Relaxed structures: Cs2LiRhF6

In Cs2LiRhF6, every Rh atom was replaced by Cr or Co. Each began in the structure of Cs2LiRhF6, and the atoms and the lattice relaxed within its symmetry.

Cs2LiRhF6 (P-3m1), relaxed in MS-B86bl (VASP):
{"group": "P-3m1", "cell": {"a": 6.489, "c": 5.304}, "sites": [["Cs", "2d", "1/3", "2/3", 0.7519], ["F", "6i", 0.1389, 0.2778, 0.2619], ["Li", "1a", 0, 0, 0], ["Rh", "1b", 0, 0, 0.5]]}

Cs2LiRhF6 (P-3m1), relaxed in PBE0-1/3 (VASP):
{"group": "P-3m1", "cell": {"a": 6.276, "c": 5.16}, "sites": [["Cs", "2d", "1/3", "2/3", 0.7648], ["F", "6i", 0.141, 0.2821, 0.2598], ["Li", "1a", 0, 0, 0], ["Rh", "1b", 0, 0, 0.5]]}

Cs2LiRhF6 (P-3m1), relaxed in LDA+U (SIESTA):
{"group": "P-3m1", "cell": {"a": 5.953, "c": 5.019}, "sites": [["Cs", "2d", "1/3", "2/3", 0.7602], ["F", "6i", 0.1487, 0.2974, 0.2544], ["Li", "1a", 0, 0, 0], ["Rh", "1b", 0, 0, 0.5]]}

Cs2LiCrF6 (P-3m1), spin-polarized, relaxed in PBEsol (VASP):
{"group": "P-3m1", "cell": {"a": 6.165, "c": 5.064}, "sites": [["Cr", "1b", 0, 0, 0.5], ["Cs", "2d", "1/3", "2/3", 0.7663], ["F", "6i", 0.141, 0.2819, 0.2672], ["Li", "1a", 0, 0, 0]]}

Cs2LiCrF6 (P-3m1), spin-polarized, relaxed in MS-B86bl (VASP):
{"group": "P-3m1", "cell": {"a": 6.482, "c": 5.23}, "sites": [["Cr", "1b", 0, 0, 0.5], ["Cs", "2d", "1/3", "2/3", 0.7582], ["F", "6i", 0.1356, 0.2711, 0.2711], ["Li", "1a", 0, 0, 0]]}

Cs2LiCrF6 (P-3m1), spin-polarized, relaxed in PBE0-1/3 (VASP):
{"group": "P-3m1", "cell": {"a": 6.274, "c": 5.1}, "sites": [["Cr", "1b", 0, 0, 0.5], ["Cs", "2d", "1/3", "2/3", 0.7712], ["F", "6i", 0.1379, 0.2757, 0.268], ["Li", "1a", 0, 0, 0]]}

Cs2LiCoF6 (P-3m1), spin-polarized, relaxed in MS-B86bl (VASP):
{"group": "P-3m1", "cell": {"a": 6.511, "c": 5.155}, "sites": [["Co", "1b", 0, 0, 0.5], ["Cs", "2d", "1/3", "2/3", 0.7571], ["F", "6i", 0.1372, 0.2744, 0.2717], ["Li", "1a", 0, 0, 0]]}

Cs2LiCoF6 (P-3m1), spin-polarized, relaxed in PBE0-1/3 (VASP):
{"group": "P-3m1", "cell": {"a": 6.296, "c": 5.026}, "sites": [["Co", "1b", 0, 0, 0.5], ["Cs", "2d", "1/3", "2/3", 0.7689], ["F", "6i", 0.1388, 0.2775, 0.2701], ["Li", "1a", 0, 0, 0]]}

Cs2LiCoF6 (P-3m1), spin-polarized, relaxed in LDA+U (SIESTA):
{"group": "P-3m1", "cell": {"a": 5.979, "c": 4.885}, "sites": [["Co", "1b", 0, 0, 0.5], ["Cs", "2d", "1/3", "2/3", 0.7687], ["F", "6i", 0.1466, 0.2931, 0.2644], ["Li", "1a", 0, 0, 0]]}
